Relaxed crystal structures

NaNbTeO6 (R3), relaxed in r2SCAN:
{"group": "R3", "cell": {"a": 5.376, "c": 13.303}, "sites": [["Na", "3a", 0, 0, 0], ["Nb", "3a", 0, 0, 0.2511], ["Te", "3a", 0, 0, 0.7515], ["O", "9b", 0.0065, 0.4435, 0.5015], ["O", "9b", 0.1022, 0.7629, 0.337]]}

Na2O2 (Fddd), relaxed in r2SCAN:
{"group": "Fddd", "origin": 2, "cell": {"a": 4.985, "b": 7.721, "c": 9.512}, "sites": [["Na", "16f", 0.125, 0.3438, 0.125], ["O", "16e", 0.4714, 0.125, 0.125]]}

Na2O2 (P-62m), relaxed in r2SCANh:
{"group": "P-62m", "cell": {"a": 6.135, "c": 4.423}, "sites": [["Na", "3f", 0.2993, 0, 0], ["Na", "3g", 0.6336, 0, 0.5], ["O", "2e", 0, 0, 0.3301], ["O", "4h", "1/3", "2/3", 0.1718]]}

Na2O2 (Pnma), relaxed in r2SCAN:
{"group": "Pnma", "cell": {"a": 6.142, "b": 4.442, "c": 7.136}, "sites": [["Na", "4c", 0.8937, 0.25, 0.1037], ["Na", "4c", 0.9376, 0.25, 0.6437], ["O", "8d", 0.2483, 0.0778, 0.1217]]}
